Relaxed structures: Fm-3m HfO2(110) on R-3c TeO3(01-12)

3 cells of HfO2(110) on 2 of TeO3(01-12), with [001] along [2-1-10]; the film is strained by −3.0% and −3.1% in the plane and +3.0% along its normal. The learned potential PET-MAD placed the film on the substrate, for up to three pairs of terminations. DFT then relaxed up to 6 Å on each side of the interface, with the rest of the substrate held and the rest of the film rigid, and the same atoms of each slab alone.

The interface (33 Hf, 138 O and 24 Te atoms), relaxed in r2SCAN+rVV10:
195
Lattice="4.883 0 0 0 10.3623 0 0 0 56" pbc="T T F"
O 1.808 4.127 7.102
O 1.808 9.308 7.102
O 3.468 2.418 8.273
O 3.468 7.599 8.273
O 4.136 5.045 8.375
O 4.136 10.226 8.375
Te 2.454 4.055 8.776
Te 2.454 9.236 8.776
Te 4.869 1.45 9.125
Te 4.869 6.631 9.125
O 1.648 0.573 9.41
O 1.648 5.754 9.41
O 0.911 3.06 9.505
O 0.911 8.241 9.505
O 3.135 3.898 10.643
O 3.135 9.079 10.643
O 4.087 1.294 10.809
O 4.087 6.475 10.809
O 1.568 2.102 11.985
O 0.856 4.711 11.968
O 1.568 7.283 11.985
O 0.856 9.892 11.968
Te 2.444 3.747 12.479
Te 2.444 8.928 12.479
Te 0.004 1.151 12.557
Te 0.004 6.332 12.557
O 3.319 0.186 13.033
O 4.005 2.777 13.033
O 3.319 5.368 13.033
O 4.005 7.958 13.033
O 0.686 1.013 14.308
O 1.755 3.604 14.308
O 0.686 6.194 14.308
O 1.755 8.785 14.308
O 3.319 1.84 15.583
O 4.005 4.431 15.583
O 3.319 7.021 15.583
O 4.005 9.612 15.583
Te 0 0.869 16.082
Te 2.442 3.459 16.082
Te 0 6.05 16.082
Te 2.442 8.64 16.082
O 0.877 2.487 16.581
O 1.564 5.078 16.581
O 0.877 7.668 16.581
O 1.564 10.259 16.581
O 4.196 0.724 17.856
O 3.128 3.314 17.856
O 4.196 5.905 17.856
O 3.128 8.495 17.856
O 1.564 1.551 19.131
O 0.877 4.141 19.131
O 1.564 6.732 19.131
O 0.877 9.323 19.131
Te 0 0.579 19.63
Te 2.442 3.17 19.63
Te 0 5.76 19.63
Te 2.442 8.351 19.63
O 4.005 2.198 20.129
O 3.319 4.788 20.129
O 4.005 7.379 20.129
O 3.319 9.97 20.129
O 0.686 0.434 21.404
O 1.755 3.025 21.404
O 0.686 5.615 21.404
O 1.755 8.206 21.404
O 3.319 1.261 22.679
O 4.005 3.852 22.679
O 3.319 6.443 22.679
O 4.005 9.033 22.679
Te 2.445 2.885 23.135
Te 4.881 0.291 23.206
Te 4.88 5.468 23.213
Te 2.445 8.058 23.211
O 0.891 1.925 23.671
O 1.58 4.497 23.681
O 0.868 7.098 23.704
O 1.569 9.684 23.71
O 3.23 2.748 24.869
O 4.185 0.182 24.992
O 4.191 5.309 24.999
O 3.127 7.909 25.02
O 1.575 0.977 26.121
O 0.807 3.429 26.113
O 1.563 6.056 26.222
O 0.854 8.784 26.284
Te 2.452 2.593 26.531
Te 0.01 0.033 26.81
Te 0.035 5.09 26.81
Te 2.449 7.742 26.811
O 3.203 4.169 27.243
O 3.874 1.659 27.33
O 4.105 6.696 27.413
O 3.377 9.408 27.364
O 0.679 4.513 28.443
O 0.766 0.291 28.47
O 1.806 2.423 30.361
O 4.249 2.414 30.389
Hf 0.572 0.652 30.474
Hf 0.565 4.188 30.461
O 1.801 5.949 30.462
O 4.221 5.915 30.472
O 1.804 9.244 30.478
O 4.226 9.278 30.461
Hf 0.551 7.594 30.717
Hf 3.011 2.42 32.168
Hf 3.001 5.846 32.233
Hf 3.001 9.348 32.234
O 1.754 0.698 32.251
O 4.24 0.69 32.269
O 1.753 4.142 32.25
O 4.242 4.139 32.266
O 1.749 7.592 32.374
O 4.221 7.601 32.36
Hf 0.568 0.702 34.13
O 1.831 2.418 34.107
O 4.213 2.417 34.118
Hf 0.569 4.133 34.129
O 1.827 5.851 34.139
O 4.222 5.861 34.136
O 1.829 9.345 34.132
O 4.225 9.335 34.142
Hf 0.569 7.598 34.181
O 1.765 0.691 35.964
O 4.252 0.691 35.965
Hf 3.008 2.418 35.965
O 1.765 4.145 35.964
O 4.252 4.145 35.965
Hf 3.008 5.872 35.965
O 1.765 7.599 35.964
O 4.252 7.599 35.965
Hf 3.008 9.326 35.965
Hf 0.567 0.691 37.798
O 1.811 2.418 37.798
O 4.206 2.418 37.798
Hf 0.567 4.145 37.798
O 1.811 5.872 37.798
O 4.206 5.872 37.798
Hf 0.567 7.599 37.798
O 1.811 9.326 37.798
O 4.206 9.326 37.798
O 1.765 0.691 39.632
O 4.252 0.691 39.632
Hf 3.008 2.418 39.632
O 1.765 4.145 39.632
O 4.252 4.145 39.632
Hf 3.008 5.872 39.632
O 1.765 7.599 39.632
O 4.252 7.599 39.632
Hf 3.008 9.326 39.632
Hf 0.567 0.691 41.466
O 1.811 2.418 41.466
O 4.206 2.418 41.466
Hf 0.567 4.145 41.466
O 1.811 5.872 41.466
O 4.206 5.872 41.466
Hf 0.567 7.599 41.466
O 1.811 9.326 41.466
O 4.206 9.326 41.466
O 1.765 0.691 43.299
O 4.252 0.691 43.3
Hf 3.008 2.418 43.3
O 1.765 4.145 43.299
O 4.252 4.145 43.3
Hf 3.008 5.872 43.3
O 1.765 7.599 43.299
O 4.252 7.599 43.3
Hf 3.008 9.326 43.3
Hf 0.569 0.691 45.068
O 1.827 2.418 45.138
O 4.223 2.418 45.134
Hf 0.569 4.145 45.068
O 1.827 5.872 45.138
O 4.223 5.872 45.134
Hf 0.569 7.599 45.068
O 1.827 9.326 45.138
O 4.223 9.326 45.134
O 1.756 0.691 46.96
O 4.224 0.691 46.965
O 1.756 4.145 46.96
O 4.224 4.145 46.965
O 1.756 7.599 46.96
O 4.224 7.599 46.965
Hf 2.996 2.417 47.128
Hf 2.996 5.871 47.128
Hf 2.996 9.325 47.128
Hf 0.555 0.689 48.59
Hf 0.555 4.143 48.59
Hf 0.555 7.597 48.59
O 1.769 2.415 48.846
O 1.769 5.869 48.846
O 1.769 9.323 48.846
O 4.239 2.415 48.856
O 4.239 5.869 48.856
O 4.239 9.323 48.856

The strained slab of Fm-3m HfO2(110) alone (33 Hf and 66 O atoms), relaxed in r2SCAN+rVV10:
99
Lattice="4.883 0 0 0 10.3623 0 0 0 33.6" pbc="T T F"
O 1.158 9.333 7.216
O 3.983 2.39 7.789
O 3.983 5.914 7.789
O 1.481 2.411 7.891
O 1.48 5.893 7.891
Hf 0.318 0.612 8.057
Hf 0.247 4.152 8.127
Hf 0.319 7.693 8.057
O 3.822 9.333 8.148
Hf 2.747 2.395 9.459
Hf 2.747 5.909 9.458
O 1.611 0.489 9.636
O 1.611 7.815 9.636
O 1.473 4.152 9.749
O 3.919 4.152 9.742
O 4.102 0.839 9.895
O 4.102 7.465 9.895
Hf 3.044 9.333 9.989
O 1.973 2.35 11.522
O 1.973 5.954 11.521
O 4.3 9.333 11.63
Hf 0.578 0.763 11.681
Hf 0.597 4.152 11.718
Hf 0.578 7.542 11.681
O 1.862 9.333 11.729
O 4.387 2.473 11.805
O 4.386 5.832 11.805
O 1.776 0.699 13.495
O 4.264 0.698 13.496
Hf 3.019 2.425 13.496
O 1.776 4.153 13.495
O 4.264 4.152 13.496
Hf 3.019 5.88 13.496
O 1.776 7.607 13.495
O 4.264 7.606 13.496
Hf 3.019 9.334 13.496
Hf 0.578 0.699 15.33
O 1.822 2.425 15.33
O 4.218 2.426 15.329
Hf 0.578 4.153 15.33
O 1.822 5.88 15.33
O 4.218 5.88 15.329
Hf 0.578 7.607 15.33
O 1.822 9.334 15.33
O 4.218 9.334 15.329
O 1.776 0.699 17.163
O 4.264 0.698 17.164
Hf 3.019 2.425 17.163
O 1.776 4.153 17.163
O 4.264 4.152 17.164
Hf 3.019 5.88 17.163
O 1.776 7.607 17.163
O 4.264 7.606 17.164
Hf 3.019 9.334 17.163
Hf 0.578 0.699 18.997
O 1.822 2.425 18.997
O 4.218 2.426 18.997
Hf 0.578 4.153 18.997
O 1.822 5.88 18.997
O 4.218 5.88 18.997
Hf 0.578 7.607 18.997
O 1.822 9.334 18.997
O 4.218 9.334 18.997
O 1.776 0.699 20.831
O 4.264 0.698 20.831
Hf 3.019 2.425 20.831
O 1.776 4.153 20.831
O 4.264 4.152 20.831
Hf 3.019 5.88 20.831
O 1.776 7.607 20.831
O 4.264 7.606 20.831
Hf 3.019 9.334 20.831
Hf 0.58 0.699 22.6
Hf 0.58 4.153 22.6
Hf 0.58 7.607 22.6
O 1.838 2.426 22.669
O 4.234 2.425 22.666
O 1.838 5.88 22.669
O 4.234 5.88 22.666
O 1.838 9.334 22.669
O 4.234 9.334 22.666
O 1.767 0.698 24.491
O 4.235 0.699 24.497
O 1.767 4.152 24.491
O 4.235 4.153 24.497
O 1.767 7.606 24.491
O 4.235 7.607 24.497
Hf 3.008 2.425 24.659
Hf 3.008 5.879 24.659
Hf 3.008 9.333 24.659
Hf 0.566 0.697 26.122
Hf 0.566 4.151 26.122
Hf 0.566 7.605 26.122
O 1.78 2.422 26.377
O 4.251 2.423 26.388
O 1.78 5.877 26.377
O 4.251 5.877 26.388
O 1.78 9.331 26.377
O 4.251 9.331 26.388
